Relaxed surfaces of AlSiPo (R-3m)

Miller indices refer to the conventional cell with roughly a = 4.0 Å, c = 36.8 Å. A slab's termination, or an adsorbate's site, needn't be the most stable one. Unless it was free, the lattice is the bulk crystal's, which may come from another functional.

A (0001) slab (2 Al, 2 Po and 2 Si atoms), relaxed in r2SCAN:
6
Lattice="4.0793 0 0 -2.0397 3.5328 0 0 0 22.656" pbc="T T F"
Po 0 0 7.173
Al 2.04 1.178 8.548
Si 2.04 1.178 10.978
Si 0 2.355 11.678
Al 0 2.355 14.108
Po 0 0 15.483
